Relaxed structures from a DFT study of Al on Si's site next to interstitial Fe in Si (Fd-3m)

They can include metastable forms, forms that only their symmetry keeps from distorting, and reference structures, such as a clean host or a free molecule. Many lattices were held, and may come from another functional. Learned potentials proposed many of the starting structures, and made any amorphous part.

A supercell with the defect (1 Al, 1 Fe and 215 Si atoms, net moment 3 μB), relaxed in HSE06:
217
Lattice="16.3327 0 0 0 0 16.3327 0 -16.3327 0" pbc="T T T"
Si 0.68 -15.652 0.684
Si 6.127 -15.654 0.687
Si 11.566 -15.653 0.685
Si 3.403 -12.928 0.685
Si 8.858 -12.928 0.691
Si 14.289 -12.93 0.682
Si 0.68 -10.206 0.682
Si 6.127 -10.211 0.679
Si 11.57 -10.207 0.679
Si 3.404 -7.482 0.686
Si 8.848 -7.487 0.68
Si 14.29 -7.486 0.679
Si 0.679 -4.775 0.69
Si 6.125 -4.765 0.682
Si 11.57 -4.764 0.68
Si 3.404 -2.044 0.688
Si 8.848 -2.042 0.682
Si 14.294 -2.043 0.679
Si 4.764 -14.291 2.044
Si 10.209 -14.293 2.044
Si 15.65 -14.291 2.043
Si 2.041 -11.566 2.044
Si 7.486 -11.57 2.043
Si 12.928 -11.568 2.04
Si 4.764 -8.852 2.04
Si 10.208 -8.848 2.041
Si 15.651 -8.845 2.041
Si 2.043 -6.125 2.044
Si 7.487 -6.127 2.042
Si 12.931 -6.125 2.041
Si 4.766 -3.405 2.045
Si 10.21 -3.403 2.041
Si 15.653 -3.403 2.042
Si 2.041 -0.681 2.044
Si 7.488 -0.683 2.045
Si 12.934 -0.681 2.04
Si 3.402 -15.652 3.406
Si 8.85 -15.653 3.402
Si 14.292 -15.654 3.405
Si 0.681 -12.93 3.403
Si 6.125 -12.93 3.404
Si 11.562 -12.929 3.396
Si 3.404 -10.208 3.406
Si 8.846 -10.208 3.403
Si 14.289 -10.207 3.399
Si 0.679 -7.479 3.396
Si 6.126 -7.492 3.399
Si 11.569 -7.486 3.402
Si 3.403 -4.767 3.403
Si 8.849 -4.766 3.401
Si 14.291 -4.763 3.403
Si 0.68 -2.043 3.404
Si 6.126 -2.043 3.405
Si 11.574 -2.043 3.399
Si 12.915 -14.292 4.75
Si 2.042 -14.291 4.767
Si 7.491 -14.291 4.76
Si 4.762 -11.575 4.77
Si 10.206 -11.569 4.763
Si 15.649 -11.566 4.758
Si 2.042 -8.831 4.751
Si 7.484 -8.849 4.764
Si 12.93 -8.847 4.763
Si 4.764 -6.133 4.758
Si 10.209 -6.126 4.764
Si 15.652 -6.123 4.763
Si 2.042 -3.408 4.76
Si 7.488 -3.405 4.762
Si 12.932 -3.401 4.764
Si 4.765 -0.682 4.765
Si 10.215 -0.681 4.758
Si 15.658 -0.679 4.769
Si 0.686 -15.651 6.133
Si 11.568 -15.653 6.125
Si 6.128 -15.647 6.118
Si 3.401 -12.935 6.134
Si 8.846 -12.929 6.125
Si 14.267 -12.93 6.1
Si 0.68 -10.184 6.1
Si 6.123 -10.209 6.126
Si 11.566 -10.207 6.122
Si 3.403 -7.485 6.126
Si 8.846 -7.488 6.123
Si 14.29 -7.483 6.123
Si 0.679 -4.763 6.125
Si 6.128 -4.776 6.114
Si 11.571 -4.763 6.123
Si 3.398 -2.045 6.118
Si 8.858 -2.045 6.115
Si 14.292 -2.04 6.126
Si 4.769 -14.304 7.493
Si 10.206 -14.29 7.486
Si 15.621 -14.283 7.452
Si 7.485 -11.568 7.487
Si 12.927 -11.566 7.481
Si 2.033 -11.537 7.453
Si 4.761 -8.849 7.489
Si 10.207 -8.847 7.485
Si 15.65 -8.844 7.481
Si 2.041 -6.123 7.487
Si 7.487 -6.129 7.485
Si 12.93 -6.124 7.485
Si 4.758 -3.422 7.466
Si 10.212 -3.404 7.485
Si 15.651 -3.402 7.487
Si 2.054 -0.687 7.492
Si 7.504 -0.674 7.467
Si 12.932 -0.678 7.488
Si 3.452 -15.704 8.85
Si 14.295 -15.649 8.847
Si 6.12 -12.927 8.846
Si 11.57 -12.93 8.845
Si 0.597 -12.847 8.75
Si 3.4 -10.213 8.848
Si 8.847 -10.207 8.847
Si 14.271 -10.188 8.846
Si 0.68 -7.487 8.845
Si 6.125 -7.487 8.846
Si 11.566 -7.483 8.844
Si 8.863 -4.78 8.843
Si 14.29 -4.764 8.847
Si 6.198 -2.116 8.793
Si 0.677 -2.037 8.845
Si 11.57 -2.042 8.846
Si 8.847 -15.651 8.851
Si 3.402 -4.763 8.851
Si 4.856 -0.772 10.129
Si 7.476 -14.288 10.206
Si 12.933 -14.29 10.207
Al 1.957 -14.205 10.152
Si 4.775 -11.561 10.215
Si 10.208 -11.57 10.206
Si 15.627 -11.544 10.194
Si 2.04 -8.849 10.207
Si 7.493 -8.839 10.208
Si 12.92 -8.836 10.207
Si 4.764 -6.127 10.208
Si 10.214 -6.131 10.209
Si 15.653 -6.124 10.206
Si 2.039 -3.392 10.205
Si 7.515 -3.432 10.216
Si 12.922 -3.41 10.208
Si 10.21 -0.681 10.208
Si 15.643 -0.693 10.214
Fe 3.393 -15.648 11.529
Si 0.633 -15.688 11.61
Si 6.118 -15.669 11.556
Si 11.572 -15.652 11.568
Si 3.44 -12.885 11.614
Si 8.848 -12.934 11.567
Si 14.296 -12.929 11.566
Si 0.68 -10.213 11.566
Si 6.132 -10.197 11.563
Si 11.568 -10.207 11.569
Si 3.402 -7.489 11.569
Si 8.849 -7.481 11.569
Si 14.291 -7.484 11.569
Si 0.685 -4.765 11.567
Si 6.121 -4.765 11.571
Si 11.565 -4.767 11.569
Si 3.419 -2.033 11.556
Si 8.849 -2.039 11.571
Si 14.28 -2.049 11.563
Si 10.211 -14.292 12.93
Si 15.641 -14.293 12.945
Si 2.045 -11.558 12.946
Si 7.497 -11.56 12.922
Si 12.932 -11.57 12.926
Si 4.765 -8.848 12.931
Si 10.209 -8.844 12.93
Si 15.654 -8.849 12.927
Si 2.043 -6.127 12.93
Si 7.485 -6.124 12.932
Si 12.929 -6.125 12.93
Si 4.765 -3.395 12.935
Si 10.208 -3.402 12.932
Si 15.645 -3.412 12.922
Si 7.479 -0.682 12.936
Si 12.932 -0.681 12.93
Si 4.788 -14.241 12.986
Si 1.99 -0.701 12.984
Si 8.852 -15.655 14.291
Si 3.399 -15.647 14.327
Si 14.281 -15.647 14.299
Si 0.675 -12.924 14.29
Si 6.179 -12.919 14.326
Si 11.571 -12.93 14.291
Si 3.398 -10.197 14.3
Si 8.852 -10.206 14.292
Si 14.291 -10.207 14.289
Si 0.681 -7.488 14.291
Si 6.126 -7.488 14.291
Si 11.57 -7.486 14.291
Si 3.406 -4.769 14.291
Si 8.847 -4.764 14.292
Si 14.29 -4.768 14.292
Si 0.67 -2.093 14.325
Si 6.128 -2.045 14.297
Si 11.572 -2.043 14.291
Si 2.029 -14.278 15.66
Si 7.51 -14.301 15.674
Si 12.923 -14.292 15.661
Si 4.762 -11.57 15.651
Si 10.211 -11.57 15.652
Si 15.65 -11.567 15.654
Si 2.043 -8.839 15.661
Si 7.487 -8.848 15.652
Si 12.93 -8.847 15.65
Si 4.768 -6.127 15.653
Si 10.209 -6.125 15.651
Si 15.653 -6.128 15.652
Si 2.052 -3.426 15.673
Si 7.489 -3.406 15.657
Si 12.933 -3.403 15.651
Si 4.771 -0.688 15.659
Si 10.211 -0.685 15.653
Si 15.653 -0.678 15.651
